Relaxed structures: Fd-3m LaNi2(100) on P213 RhSi(100)

4 cells of LaNi2(100) on 5 of RhSi(100), with [011] along [012]; the film is strained by +1.6% and +1.6% in the plane and −2.5% along its normal. The learned potential PET-MAD placed the film on the substrate, for up to three pairs of terminations. DFT then relaxed up to 6 Å on each side of the interface, with the rest of the substrate held and the rest of the film rigid, and the same atoms of each slab alone.

The interface (28 La, 56 Ni, 50 Rh and 50 Si atoms), relaxed in r2SCAN+rVV10:
184
Lattice="4.6776 9.3552 0 -9.3552 4.6776 0 0 0 38.4" pbc="T T F"
Si -0.51 1.924 7.7
Rh -2.799 2.722 7.718
Si -5.188 6.602 7.7
Si -0.511 6.602 7.7
Rh -7.477 7.4 7.718
Rh -2.799 7.4 7.718
Rh 1.879 7.4 7.718
Si -5.188 11.28 7.7
Si -0.511 11.28 7.7
Rh -2.799 12.078 7.718
Si -7.427 5.088 8.365
Si -2.75 5.088 8.365
Si 1.928 5.088 8.365
Si -2.75 9.765 8.365
Si 1.928 9.765 8.365
Rh -5.114 4.27 8.499
Rh -0.437 4.27 8.499
Rh -5.114 8.947 8.499
Rh -0.437 8.947 8.499
Rh 4.241 8.947 8.499
Si -1.905 2.77 9.915
Si -6.582 7.448 9.915
Si -1.905 7.448 9.915
Si 2.773 7.448 9.915
Si -1.905 12.125 9.915
Rh 0.424 1.891 9.969
Rh -4.253 6.569 9.969
Rh 0.424 6.569 9.969
Rh -4.254 11.246 9.969
Rh 0.424 11.246 9.969
Si -4.247 4.249 10.773
Si 0.431 4.249 10.773
Rh -6.584 5.128 10.807
Rh -1.906 5.128 10.807
Si -4.247 8.927 10.773
Si 0.431 8.927 10.773
Rh -6.584 9.805 10.807
Rh -1.906 9.805 10.807
Rh 2.771 9.805 10.807
Si -4.247 13.604 10.773
Rh -2.784 2.797 12.241
Rh -7.461 7.474 12.241
Rh -2.784 7.474 12.241
Rh 1.894 7.474 12.241
Rh -2.784 12.152 12.241
Si -0.439 1.909 12.255
Si -5.116 6.587 12.255
Si -0.439 6.587 12.255
Si -5.116 11.264 12.255
Si -0.439 11.264 12.255
Rh -5.141 4.199 13.122
Rh -0.453 4.228 13.137
Si -7.447 5.113 13.106
Si -2.756 5.098 13.109
Si 1.91 5.109 13.113
Rh -5.135 8.908 13.142
Rh -0.453 8.892 13.136
Rh 4.223 8.911 13.127
Si -2.772 9.781 13.127
Si 1.903 9.775 13.108
Rh -4.222 6.493 14.483
Rh 0.45 1.903 14.568
Si -1.898 2.765 14.571
Rh 0.468 6.532 14.56
Si -1.923 7.445 14.579
Si 2.778 7.442 14.601
Si -6.585 7.461 14.599
Rh -4.245 11.228 14.561
Rh 0.457 11.2 14.551
Si -1.9 12.104 14.575
Rh -6.534 5.181 15.425
Rh -1.916 9.801 15.447
Si -4.275 13.666 15.433
Si 0.427 4.223 15.485
Si -4.277 4.259 15.457
Rh -1.845 5.17 15.498
Si 0.365 8.918 15.501
Si -4.253 8.978 15.5
Rh -6.557 9.787 15.5
Rh 2.774 9.803 15.463
Rh -2.821 2.841 16.77
Rh -3.009 7.409 16.771
Rh -2.865 12.349 16.758
Si -0.417 1.953 16.911
Si -5.203 6.548 16.911
Rh 1.858 7.477 16.859
Si -0.514 11.243 16.874
Si -0.398 6.586 17.002
Rh -7.474 7.446 16.981
Si -4.978 11.263 16.994
Si 1.846 5.131 17.7
Rh -5.15 4.22 17.848
Si -2.85 4.981 17.833
Rh 4.202 9.021 17.809
Si 1.856 9.709 17.756
Rh -0.488 4.222 17.856
Rh -0.522 8.869 17.856
Rh -5.172 9.007 17.916
Si -7.45 5.161 18.112
Si -2.803 8.723 18.634
Ni -1.741 6.641 18.875
Ni 0.597 11.247 18.875
Ni 0.595 6.323 19.217
La -2.304 11.523 19.43
La -1.37 1.999 19.832
La 3.107 6.997 19.811
La -4.659 6.626 19.916
Ni -8.699 4.937 20.092
La 1.651 3.492 20.18
Ni -6.358 4.704 20.504
Ni -4.087 9.418 20.483
Ni -4.3 3.476 20.558
Ni -1.999 8.174 20.679
La 0.406 9.362 20.849
La -1.758 5.116 21.084
La -4.017 12.347 21.978
Ni 1.057 5.245 22.268
Ni 3.405 9.736 22.312
Ni -2.353 9.906 22.329
Ni -1.188 12.212 22.322
Ni -0.117 3.035 22.394
Ni -4.652 5.187 22.372
Ni -3.519 7.507 22.409
Ni 2.281 7.503 22.492
La -7.454 5.7 22.95
La -3.093 2.648 23.01
La -5.436 9.573 22.983
La -0.642 7.46 23.162
Ni -0.614 10.414 24.022
Ni 1.692 3.534 24.072
Ni -0.697 4.655 24.079
Ni -2.932 5.733 24.059
Ni -5.259 6.971 24.093
Ni 1.67 9.314 24.054
Ni 4.013 8.151 24.204
Ni -2.902 11.628 24.184
La -0.626 1.71 24.94
La -5.304 4.049 24.94
La 1.712 6.388 24.94
La -2.965 8.726 24.94
Ni -2.38 4.049 25.827
Ni -7.058 6.388 25.827
Ni -1.211 6.388 25.827
Ni -5.889 8.726 25.827
Ni -0.042 8.727 25.827
Ni -4.719 11.065 25.827
Ni 1.128 11.065 25.827
Ni -3.55 13.404 25.827
La 0.544 4.046 26.733
La -4.133 6.385 26.733
La 2.883 8.724 26.733
La -1.794 11.062 26.733
Ni -1.834 2.314 27.601
Ni -4.095 3.444 27.603
Ni -6.512 4.652 27.601
Ni -8.773 5.783 27.603
Ni 0.504 6.991 27.601
Ni -1.757 8.122 27.603
Ni -4.173 9.33 27.601
Ni -6.434 10.46 27.603
La -1.794 5.22 28.476
La -6.471 7.559 28.476
La 0.545 9.897 28.476
La -4.133 12.236 28.476
Ni -1.171 0.624 29.288
Ni -0.087 2.794 29.29
Ni -5.848 2.962 29.288
Ni -4.765 5.133 29.29
Ni 1.168 5.301 29.288
Ni 2.251 7.472 29.29
Ni -3.509 7.64 29.288
Ni -2.426 9.81 29.29
La -2.976 2.889 30.694
La -7.654 5.228 30.694
La -0.638 7.566 30.694
La -5.315 9.905 30.694
Ni 1.712 3.457 30.758
Ni -0.628 4.633 30.762
Ni -2.965 5.796 30.758
Ni -5.306 6.972 30.762
Ni 4.051 8.134 30.758
Ni 1.71 9.311 30.762
Ni -0.626 10.473 30.758
Ni -2.967 11.649 30.762

The slab of P213 RhSi(100) alone (50 Rh and 50 Si atoms), relaxed in r2SCAN+rVV10:
100
Lattice="4.6776 9.3552 0 -9.3552 4.6776 0 0 0 23.04" pbc="T T F"
Si -0.51 1.924 6.542
Si -5.188 6.602 6.542
Si -0.511 6.602 6.542
Si -5.188 11.28 6.542
Si -0.511 11.28 6.542
Rh -2.799 2.722 6.561
Rh -7.477 7.4 6.561
Rh -2.799 7.4 6.561
Rh 1.879 7.4 6.561
Rh -2.799 12.078 6.561
Si -7.427 5.088 7.208
Si -2.75 5.088 7.208
Si 1.928 5.088 7.208
Si -2.75 9.765 7.208
Si 1.928 9.765 7.208
Rh -5.114 4.27 7.341
Rh -0.437 4.27 7.341
Rh -5.114 8.947 7.341
Rh -0.437 8.947 7.341
Rh 4.241 8.947 7.341
Rh 0.424 1.891 8.812
Si -1.905 2.77 8.757
Rh -4.253 6.569 8.812
Rh 0.424 6.569 8.812
Si -6.582 7.448 8.757
Si -1.905 7.448 8.757
Si 2.773 7.448 8.757
Rh -4.254 11.246 8.812
Rh 0.424 11.246 8.812
Si -1.905 12.125 8.757
Si -4.247 4.249 9.615
Si 0.431 4.249 9.615
Rh -6.584 5.128 9.65
Rh -1.906 5.128 9.65
Si -4.247 8.927 9.615
Si 0.431 8.927 9.615
Rh -6.584 9.805 9.65
Rh -1.906 9.805 9.65
Rh 2.771 9.805 9.65
Si -4.247 13.604 9.615
Si -0.439 1.909 11.098
Rh -2.784 2.797 11.083
Si -5.116 6.587 11.098
Si -0.439 6.587 11.098
Rh -7.461 7.474 11.083
Rh -2.784 7.474 11.083
Rh 1.894 7.474 11.083
Si -5.116 11.264 11.098
Si -0.439 11.264 11.098
Rh -2.784 12.152 11.083
Si -7.459 5.113 11.943
Si -2.781 5.113 11.942
Si 1.897 5.113 11.943
Si -2.781 9.79 11.943
Si 1.896 9.79 11.943
Rh -5.125 4.231 11.961
Rh -0.447 4.231 11.961
Rh -5.125 8.908 11.961
Rh -0.447 8.908 11.961
Rh 4.23 8.908 11.961
Rh 0.432 1.888 13.416
Si -1.914 2.774 13.432
Rh -4.245 6.566 13.416
Rh 0.432 6.566 13.416
Si -6.591 7.452 13.432
Si -1.914 7.452 13.432
Si 2.764 7.452 13.432
Rh -4.245 11.243 13.416
Rh 0.432 11.243 13.416
Si -1.914 12.129 13.432
Si -4.258 4.248 14.288
Si 0.42 4.248 14.288
Rh -6.591 5.134 14.26
Rh -1.913 5.134 14.26
Si -4.257 8.926 14.288
Si 0.42 8.926 14.288
Rh -6.591 9.811 14.26
Rh -1.914 9.811 14.26
Rh 2.764 9.811 14.26
Si -4.257 13.604 14.288
Rh -2.794 2.766 15.722
Rh -7.471 7.443 15.722
Rh -2.793 7.443 15.722
Rh 1.884 7.443 15.722
Rh -2.794 12.121 15.722
Si -0.433 1.97 15.834
Si -5.111 6.648 15.834
Si -0.433 6.648 15.834
Si -5.111 11.325 15.834
Si -0.433 11.325 15.834
Rh -5.141 4.315 16.526
Rh -0.463 4.315 16.526
Si -7.547 5.088 16.48
Si -2.869 5.088 16.48
Si 1.808 5.088 16.48
Rh -5.141 8.992 16.526
Rh -0.463 8.992 16.526
Rh 4.215 8.992 16.526
Si -2.869 9.766 16.48
Si 1.809 9.766 16.48

The strained slab of Fd-3m LaNi2(100) alone (28 La and 56 Ni atoms), relaxed in r2SCAN+rVV10:
84
Lattice="4.6776 9.3552 0 -9.3552 4.6776 0 0 0 25.6" pbc="T T F"
La -5.337 3.632 6.73
La 1.485 6.167 6.685
La 3.155 9.316 7.739
La -3.828 6.909 7.805
Ni -6.32 4.745 8.704
Ni 2.912 5.973 8.705
Ni -1.909 2.198 8.824
Ni -4.057 3.631 8.768
Ni -8.786 5.624 8.815
Ni 0.671 7.107 8.755
Ni -1.757 7.976 8.823
Ni -4.265 9.22 8.81
La -7.042 7.726 8.913
La -1.31 4.872 9.031
La 0.059 10.039 9.127
La -3.706 11.916 9.05
Ni -4.622 5.379 10.349
Ni 2.403 7.708 10.347
Ni -0.033 2.823 10.435
Ni 1.136 5.17 10.361
Ni -2.402 9.847 10.437
Ni -1.218 12.2 10.361
Ni -3.554 7.509 10.47
Ni 3.467 9.839 10.468
La -7.58 5.164 11.23
La -5.375 9.825 11.225
La -3.005 2.86 11.268
La -0.608 7.455 11.261
Ni -0.635 4.61 12.119
Ni -2.914 5.756 12.111
Ni -5.333 6.967 12.114
Ni -7.61 8.098 12.111
Ni 1.674 9.308 12.106
Ni -0.608 10.443 12.125
Ni -2.985 11.634 12.115
Ni -5.244 12.767 12.102
La -0.609 1.699 13.011
La -5.287 4.038 13.011
La 1.729 6.377 13.011
La -2.948 8.716 13.011
Ni -2.364 4.038 13.898
Ni -7.041 6.377 13.898
Ni -1.194 6.377 13.898
Ni -5.872 8.716 13.898
Ni -0.025 8.716 13.898
Ni -4.702 11.054 13.898
Ni 1.145 11.054 13.898
Ni -3.533 13.393 13.898
La 0.561 4.035 14.803
La -4.116 6.374 14.803
La 2.9 8.713 14.803
La -1.777 11.052 14.803
Ni -1.817 2.303 15.671
Ni -4.078 3.433 15.673
Ni -6.495 4.642 15.671
Ni -8.756 5.772 15.673
Ni 0.521 6.981 15.671
Ni -1.74 8.111 15.673
Ni -4.156 9.319 15.671
Ni -6.417 10.45 15.673
La -1.777 5.209 16.546
La -6.454 7.548 16.546
La 0.562 9.886 16.546
La -4.116 12.225 16.546
Ni -1.153 0.613 17.359
Ni -0.07 2.783 17.36
Ni -5.831 2.952 17.359
Ni -4.748 5.122 17.36
Ni 1.185 5.29 17.359
Ni 2.268 7.461 17.36
Ni -3.492 7.629 17.359
Ni -2.409 9.8 17.36
La -2.959 2.878 18.765
Ni -0.612 4.622 18.832
La -7.637 5.217 18.765
Ni -2.948 5.785 18.829
Ni -5.289 6.961 18.832
La -0.621 7.556 18.765
Ni -7.626 8.124 18.829
Ni 1.727 9.3 18.832
La -5.298 9.894 18.765
Ni -0.61 10.462 18.829
Ni -2.95 11.639 18.832
Ni -5.287 12.801 18.829

The interface (28 La, 56 Ni, 50 Rh and 50 Si atoms), relaxed in r2SCAN+rVV10:
184
Lattice="4.6776 9.3552 0 -9.3552 4.6776 0 0 0 38.4" pbc="T T F"
Si -0.51 1.924 7.569
Rh -2.799 2.722 7.588
Si -5.188 6.602 7.569
Si -0.511 6.602 7.569
Rh -7.477 7.4 7.588
Rh -2.799 7.4 7.588
Rh 1.879 7.4 7.588
Si -5.188 11.28 7.569
Si -0.511 11.28 7.569
Rh -2.799 12.078 7.588
Si -7.427 5.088 8.234
Si -2.75 5.088 8.234
Si 1.928 5.088 8.234
Si -2.75 9.765 8.234
Si 1.928 9.765 8.234
Rh -5.114 4.27 8.368
Rh -0.437 4.27 8.368
Rh -5.114 8.947 8.368
Rh -0.437 8.947 8.368
Rh 4.241 8.947 8.368
Rh 0.424 1.891 9.839
Si -1.905 2.77 9.784
Rh -4.253 6.569 9.839
Rh 0.424 6.569 9.839
Si -6.582 7.448 9.784
Si -1.905 7.448 9.784
Si 2.773 7.448 9.784
Rh -4.254 11.246 9.839
Rh 0.424 11.246 9.839
Si -1.905 12.125 9.784
Si -4.247 4.249 10.642
Si 0.431 4.249 10.642
Si -4.247 8.927 10.642
Si 0.431 8.927 10.642
Si -4.247 13.604 10.642
Rh -6.584 5.128 10.676
Rh -1.906 5.128 10.676
Rh -6.584 9.805 10.676
Rh -1.906 9.805 10.676
Rh 2.771 9.805 10.676
Si -0.439 1.909 12.124
Rh -2.784 2.797 12.11
Si -5.116 6.587 12.124
Si -0.439 6.587 12.124
Rh -7.461 7.474 12.11
Rh -2.784 7.474 12.11
Rh 1.894 7.474 12.11
Si -5.116 11.264 12.124
Si -0.439 11.264 12.124
Rh -2.784 12.152 12.11
Rh -5.127 4.226 12.998
Rh -0.463 4.234 12.992
Si -7.46 5.1 12.965
Si -2.791 5.11 12.972
Si 1.898 5.109 12.958
Rh -5.115 8.9 12.99
Rh -0.452 8.902 13.003
Rh 4.2 8.888 13.007
Si -2.752 9.788 12.985
Si 1.906 9.797 12.985
Rh 0.427 1.845 14.385
Rh 0.447 6.566 14.428
Si -6.573 7.433 14.414
Rh -4.217 11.227 14.419
Rh 0.457 11.216 14.426
Si -1.919 2.767 14.479
Rh -4.221 6.552 14.452
Si -1.912 7.475 14.48
Si 2.754 7.469 14.482
Si -1.881 12.096 14.474
Si 0.379 4.245 15.289
Rh -6.558 5.127 15.29
Rh -1.919 5.141 15.315
Si -4.216 8.927 15.294
Si 0.466 8.935 15.309
Rh -6.585 9.808 15.278
Si -4.269 13.578 15.311
Si -4.292 4.241 15.38
Rh -1.857 9.813 15.354
Rh 2.806 9.844 15.394
Rh -7.557 7.485 16.637
Si -5.092 11.245 16.722
Rh -2.877 2.864 16.787
Si -0.411 6.603 16.754
Rh 1.856 7.447 16.794
Rh -2.79 7.528 16.783
Rh -2.798 12.084 16.755
Si -5.091 6.559 16.938
Si -0.46 1.935 17.045
Si -0.463 11.35 17.128
Si -7.599 5.097 17.384
Rh -5.172 8.923 17.538
Rh -0.515 4.332 17.619
Si 1.914 5.087 17.552
Si -2.804 5.212 17.613
Rh 4.239 8.842 17.626
Rh -0.328 9.041 17.608
Si 1.903 9.898 17.668
Rh -5.279 4.284 17.79
Si -2.759 9.797 17.773
Ni -4.127 6.259 19.12
Ni -1.216 1.357 19.236
Ni -1.754 11.321 19.197
Ni -7.716 4.089 19.309
Ni 2.093 8.428 19.36
Ni 1.154 5.846 19.474
La -7.108 7.093 19.528
Ni -3.623 8.458 19.505
La -1.028 7.466 19.714
La -5.1 11.103 19.751
La -3.178 3.196 19.903
Ni -0.064 3.719 19.86
Ni 4.267 8.938 20.9
Ni -5.179 7.947 21.245
Ni 1.717 10.005 21.151
Ni -0.539 11.082 21.239
Ni 1.856 4.422 21.315
Ni -2.969 6.467 21.256
Ni -2.898 12.338 21.315
La -5.51 4.858 21.4
Ni -0.651 5.357 21.372
La -0.466 2.243 21.912
La -2.812 9.527 21.943
La 1.736 7.267 21.955
Ni -3.478 2.475 22.905
Ni -2.421 4.703 22.898
Ni -8.134 4.812 22.886
Ni -6.956 7.142 22.892
Ni 0.037 9.441 22.936
Ni -5.769 9.587 22.939
Ni -4.666 11.852 22.925
Ni -1.178 7.154 22.965
La -4.121 7.022 23.7
La 0.588 4.779 23.751
La 2.951 9.476 23.802
La -1.621 11.936 23.773
Ni 0.615 1.882 24.669
Ni -1.724 3.051 24.669
Ni -4.062 4.221 24.669
Ni -6.401 5.39 24.669
Ni 2.954 6.56 24.669
Ni 0.615 7.729 24.669
Ni -1.724 8.899 24.669
Ni -4.062 10.068 24.669
La -1.724 5.975 25.556
La -6.401 8.314 25.556
La 0.615 10.653 25.556
La -4.062 12.991 25.556
Ni -1.137 1.302 26.436
Ni -5.815 3.641 26.436
Ni 0.025 3.626 26.436
Ni -4.652 5.965 26.436
Ni 1.201 5.98 26.436
Ni -3.476 8.319 26.436
Ni 2.364 8.304 26.436
Ni -2.313 10.643 26.436
La -2.893 3.638 27.304
La -7.57 5.976 27.304
La -0.554 8.315 27.304
La -5.231 10.654 27.304
Ni 1.72 4.248 28.222
Ni -0.497 5.356 28.223
Ni -2.958 6.587 28.222
Ni -5.174 7.694 28.223
Ni 4.058 8.926 28.222
Ni 1.842 10.033 28.223
Ni -0.619 11.264 28.222
Ni -2.836 12.372 28.223
La -0.559 2.456 29.09
La -5.237 4.794 29.09
La 1.779 7.133 29.09
La -2.898 9.472 29.09
Ni -3.499 2.421 29.835
Ni -8.177 4.759 29.835
Ni -2.292 4.843 29.833
Ni -1.161 7.098 29.835
Ni -6.97 7.182 29.833
Ni -5.838 9.437 29.835
Ni 0.047 9.521 29.833
Ni -4.631 11.859 29.833
La 0.605 4.798 30.898
La -4.073 7.137 30.898
La 2.943 9.476 30.898
La -1.734 11.815 30.898

The strained slab of Fd-3m LaNi2(100) alone (28 La and 56 Ni atoms), relaxed in r2SCAN+rVV10:
84
Lattice="4.6776 9.3552 0 -9.3552 4.6776 0 0 0 25.6" pbc="T T F"
La -7.059 7.258 6.784
Ni -4.425 6.343 7.338
Ni 0.049 3.793 7.396
Ni 1.225 5.986 7.417
La -0.612 8.203 7.418
Ni -1.04 1.244 7.471
Ni 2.259 8.361 7.469
Ni -3.428 8.46 7.498
La -5.094 10.967 7.508
Ni -2.27 10.587 7.606
La -2.806 3.568 7.676
Ni -8.177 5.165 8.057
Ni -2.745 6.549 8.944
Ni 1.724 10.184 8.927
Ni 1.913 4.334 8.987
Ni -0.598 5.452 8.953
Ni -5.258 7.938 8.953
Ni 4.047 8.767 9.039
Ni -0.461 11.194 8.992
Ni -3.071 12.351 8.994
La -5.639 4.862 9.071
La -0.267 2.393 9.653
La 1.735 7.173 9.796
La -2.852 9.458 9.925
Ni -3.432 2.567 10.62
Ni -2.312 4.753 10.604
Ni -8.116 4.817 10.661
Ni -6.924 7.166 10.676
Ni -1.112 7.162 10.685
Ni -5.788 9.535 10.709
Ni 0.078 9.492 10.689
Ni -4.679 11.782 10.742
La -4.138 6.906 11.428
La 2.961 9.553 11.534
La -1.598 11.987 11.478
La 0.593 4.791 11.562
Ni 0.628 1.89 12.444
Ni -1.711 3.059 12.444
Ni -4.049 4.229 12.444
Ni -6.388 5.398 12.444
Ni 2.967 6.567 12.444
Ni 0.628 7.737 12.444
Ni -1.711 8.906 12.444
Ni -4.049 10.075 12.444
La -1.711 5.983 13.331
La -6.388 8.321 13.331
La 0.628 10.66 13.331
La -4.049 12.999 13.331
Ni -1.124 1.31 14.21
Ni -5.802 3.649 14.21
Ni 0.038 3.634 14.21
Ni -4.639 5.973 14.21
Ni 1.214 5.987 14.21
Ni -3.463 8.326 14.21
Ni 2.377 8.311 14.21
Ni -2.3 10.65 14.21
La -2.88 3.645 15.078
La -7.557 5.984 15.078
La -0.541 8.323 15.078
La -5.218 10.662 15.078
Ni 1.733 4.256 15.996
Ni -0.484 5.363 15.997
Ni -2.945 6.595 15.996
Ni -5.161 7.702 15.997
Ni 4.071 8.933 15.996
Ni 1.855 10.041 15.997
Ni -0.606 11.272 15.996
Ni -2.823 12.38 15.997
La -0.546 2.463 16.865
La -5.224 4.802 16.865
La 1.792 7.141 16.865
La -2.885 9.479 16.865
Ni -3.486 2.428 17.61
Ni -8.164 4.767 17.61
Ni -2.279 4.851 17.607
Ni -1.147 7.106 17.61
Ni -6.957 7.189 17.607
Ni -5.825 9.445 17.61
Ni 0.06 9.528 17.607
Ni -4.618 11.867 17.607
La 0.618 4.806 18.672
La -4.06 7.145 18.672
La 2.956 9.484 18.672
La -1.721 11.822 18.672

The interface (28 La, 56 Ni, 50 Rh and 50 Si atoms), relaxed in r2SCAN+rVV10:
184
Lattice="4.6776 9.3552 0 -9.3552 4.6776 0 0 0 38.4" pbc="T T F"
Si -0.51 1.924 7.115
Rh -2.799 2.722 7.134
Si -5.188 6.602 7.115
Si -0.511 6.602 7.115
Rh -7.477 7.4 7.134
Rh -2.799 7.4 7.134
Rh 1.879 7.4 7.134
Si -5.188 11.28 7.115
Si -0.511 11.28 7.115
Rh -2.799 12.078 7.134
Si -7.427 5.088 7.781
Si -2.75 5.088 7.781
Si 1.928 5.088 7.781
Si -2.75 9.765 7.781
Si 1.928 9.765 7.781
Rh -5.114 4.27 7.914
Rh -0.437 4.27 7.914
Rh -5.114 8.947 7.914
Rh -0.437 8.947 7.914
Rh 4.241 8.947 7.914
Si -1.905 2.77 9.33
Si -6.582 7.448 9.33
Si -1.905 7.448 9.33
Si 2.773 7.448 9.33
Si -1.905 12.125 9.33
Rh 0.424 1.891 9.385
Rh -4.253 6.569 9.385
Rh 0.424 6.569 9.385
Rh -4.254 11.246 9.385
Rh 0.424 11.246 9.385
Si -4.247 4.249 10.188
Si 0.431 4.249 10.188
Rh -6.584 5.128 10.223
Rh -1.906 5.128 10.223
Si -4.247 8.927 10.188
Si 0.431 8.927 10.188
Rh -6.584 9.805 10.223
Rh -1.906 9.805 10.223
Rh 2.771 9.805 10.223
Si -4.247 13.604 10.188
Si -0.439 1.909 11.671
Rh -2.784 2.797 11.656
Si -5.116 6.587 11.671
Si -0.439 6.587 11.671
Rh -7.461 7.474 11.656
Rh -2.784 7.474 11.656
Rh 1.894 7.474 11.656
Si -5.116 11.264 11.671
Si -0.439 11.264 11.671
Rh -2.784 12.152 11.656
Rh -5.126 4.216 12.538
Rh -0.458 4.226 12.547
Si -7.46 5.101 12.517
Si -2.752 5.108 12.517
Si 1.888 5.117 12.511
Rh -5.133 8.895 12.541
Rh 4.209 8.908 12.542
Si -2.767 9.786 12.531
Si 1.892 9.787 12.527
Rh -0.464 8.912 12.557
Rh -4.192 6.558 13.932
Rh -4.252 11.214 13.942
Rh 0.429 1.87 13.971
Si -1.909 2.768 14.026
Rh 0.427 6.561 13.98
Si -6.597 7.458 13.988
Si -1.891 7.453 14.047
Si 2.737 7.462 14.014
Rh 0.455 11.226 13.994
Si -1.905 12.116 14.001
Si -4.187 4.242 14.784
Rh -6.592 5.133 14.841
Rh -6.603 9.829 14.838
Si 0.417 4.257 14.874
Rh -1.866 5.135 14.904
Si 0.386 8.912 14.93
Si -4.227 8.958 14.855
Rh -1.879 9.834 14.924
Rh 2.742 9.79 14.891
Si -4.317 13.602 14.872
Si -5.111 6.612 16.147
Rh -2.892 12.188 16.208
Si -0.441 1.92 16.288
Rh -2.785 2.796 16.319
Rh -7.509 7.475 16.273
Rh -2.843 7.47 16.306
Rh 1.795 7.491 16.343
Si -5.144 11.302 16.34
Si -0.372 11.202 16.444
Si -0.517 6.625 16.601
Rh -5.055 4.283 17.041
Si 1.84 5.191 17.096
Rh -5.192 8.914 17.081
Rh -0.408 4.283 17.237
Si -2.779 5.067 17.241
Si -7.619 5.22 17.159
Rh 4.125 8.962 17.214
Si -2.92 9.78 17.23
Rh -0.563 8.906 17.345
Si 1.857 9.765 17.3
Ni 0.651 11.118 18.648
Ni -1.753 6.477 18.659
Ni -7.258 8.575 18.854
La -1.945 12.266 18.921
La -5.239 6.462 19.019
Ni -8.488 4.821 19.246
La -0.824 2.339 19.297
La -5.143 10.788 19.423
La 1.052 7.341 19.531
La -1.926 9.05 20.165
Ni 3.618 9.111 20.602
Ni 1.458 10.22 20.64
Ni -0.94 5.589 20.664
Ni -3.233 6.831 20.744
Ni 1.216 4.535 20.806
Ni -5.631 8.191 20.76
Ni -0.717 11.479 20.917
Ni -3.323 12.678 21.01
La -3.285 3.972 21.125
La -7.8 6.259 21.638
Ni -1.557 1.563 22.305
Ni -0.477 3.816 22.339
Ni 1.891 8.472 22.313
Ni -3.849 8.689 22.338
Ni -6.079 3.965 22.394
Ni -4.979 6.26 22.378
Ni 0.743 6.325 22.385
Ni -2.733 10.804 22.35
La -6.647 9.018 23.044
La -1.987 6.463 23.112
La 0.193 10.661 23.148
La -4.738 12.942 23.058
Ni -2.176 3.323 24.031
Ni -4.373 4.479 24.047
Ni 0.201 2.131 24.087
Ni -6.796 5.675 24.122
Ni 0.212 7.996 24.119
Ni -2.121 9.159 24.102
Ni -4.415 10.321 24.142
Ni 2.473 6.862 24.159
La 0.213 5.069 24.971
La -4.465 7.408 24.971
La 2.552 9.747 24.971
La -2.126 12.085 24.971
Ni -3.865 2.765 25.846
Ni -2.73 5.036 25.85
Ni -8.543 5.104 25.846
Ni -7.407 7.375 25.85
Ni -1.526 7.443 25.846
Ni -0.391 9.714 25.85
Ni -6.204 9.781 25.846
Ni -5.069 12.052 25.85
La -0.966 2.734 26.731
La -5.643 5.073 26.731
La 1.373 7.412 26.731
La -3.304 9.75 26.731
Ni 1.477 4.437 27.531
Ni -1.049 5.699 27.525
Ni -3.201 6.776 27.531
Ni -5.727 8.038 27.525
Ni 3.815 9.115 27.531
Ni 1.29 10.377 27.525
Ni -0.862 11.454 27.531
Ni -3.388 12.716 27.525
Ni -1.577 1.491 29.058
Ni -6.254 3.83 29.058
La -3.314 3.909 29.142
Ni -0.34 3.969 29.057
La -7.992 6.248 29.142
Ni 0.762 6.169 29.058
Ni -5.018 6.307 29.057
Ni -3.916 8.508 29.058
La -0.975 8.587 29.142
Ni 1.998 8.646 29.057
La -5.653 10.926 29.142
Ni -2.679 10.985 29.057
Ni -1.072 2.797 30.948
Ni -5.75 5.136 30.948
Ni 1.266 7.475 30.948
Ni -3.411 9.813 30.948
La 0.133 5.12 31.398
La -4.545 7.459 31.398
La 2.472 9.797 31.398
La -2.206 12.136 31.398

The strained slab of Fd-3m LaNi2(100) alone (28 La and 56 Ni atoms), relaxed in r2SCAN+rVV10:
84
Lattice="4.6776 9.3552 0 -9.3552 4.6776 0 0 0 25.92" pbc="T T F"
La -6.697 3.373 6.451
La -4.66 6.38 6.532
Ni -8.565 5.114 7.125
Ni -7.318 7.144 7.097
Ni -4.121 2.987 7.157
Ni -1.9 6.725 7.237
La -0.964 2.826 7.321
La 1.91 6.991 7.931
La -4.157 9.975 8.073
Ni 1.422 4.312 8.598
Ni -0.629 5.489 8.567
Ni 3.618 9.275 8.58
Ni 1.397 10.507 8.564
Ni -3.475 12.59 8.641
Ni -5.715 7.97 8.675
Ni -1.147 11.563 8.653
Ni -3.492 7.112 8.752
La -0.916 8.785 8.835
La -3.482 4.235 9.245
La -7.81 6.08 9.502
Ni -1.554 1.644 10.247
Ni 1.795 8.633 10.215
Ni -0.41 3.814 10.265
Ni 0.791 6.35 10.306
Ni -2.758 10.854 10.317
Ni -6.3 3.869 10.407
Ni -5.07 6.299 10.429
Ni -3.914 8.715 10.422
La -4.783 12.913 10.992
La -2.032 6.404 11.134
La -6.751 8.912 11.077
La 0.222 11.001 11.127
Ni 0.17 2.145 12.048
Ni -2.167 3.381 12
Ni 0.139 8.094 11.988
Ni -2.089 9.206 12.002
Ni -4.479 4.525 12.066
Ni -6.88 5.689 12.111
Ni 2.43 6.897 12.09
Ni -4.486 10.377 12.12
La 0.164 5.104 12.948
La -4.514 7.443 12.948
La 2.503 9.781 12.948
La -2.175 12.12 12.948
Ni -3.914 2.8 13.823
Ni -8.592 5.139 13.823
Ni -2.779 5.071 13.826
Ni -7.456 7.409 13.826
Ni -1.575 7.477 13.823
Ni -0.44 9.748 13.826
Ni -6.253 9.816 13.823
Ni -5.118 12.087 13.826
La -1.015 2.769 14.708
La -5.692 5.107 14.708
La 1.324 7.446 14.708
La -3.353 9.785 14.708
Ni 1.427 4.472 15.508
Ni -1.098 5.734 15.502
Ni -3.25 6.811 15.508
Ni -5.776 8.073 15.502
Ni 3.766 9.15 15.508
Ni 1.241 10.412 15.502
Ni -0.911 11.488 15.508
Ni -3.437 12.751 15.502
Ni -1.626 1.526 17.035
Ni -6.303 3.865 17.035
Ni -0.389 4.003 17.034
Ni 0.713 6.204 17.035
Ni -5.067 6.342 17.034
Ni -3.965 8.542 17.035
Ni 1.949 8.681 17.034
Ni -2.728 11.02 17.034
La -3.363 3.944 17.119
La -8.041 6.283 17.119
La -1.024 8.621 17.119
La -5.702 10.96 17.119
Ni -1.121 2.832 18.925
Ni -5.799 5.17 18.925
Ni 1.217 7.509 18.925
Ni -3.46 9.848 18.925
La 0.084 5.154 19.375
La -4.594 7.493 19.375
La 2.423 9.832 19.375
La -2.255 12.171 19.375
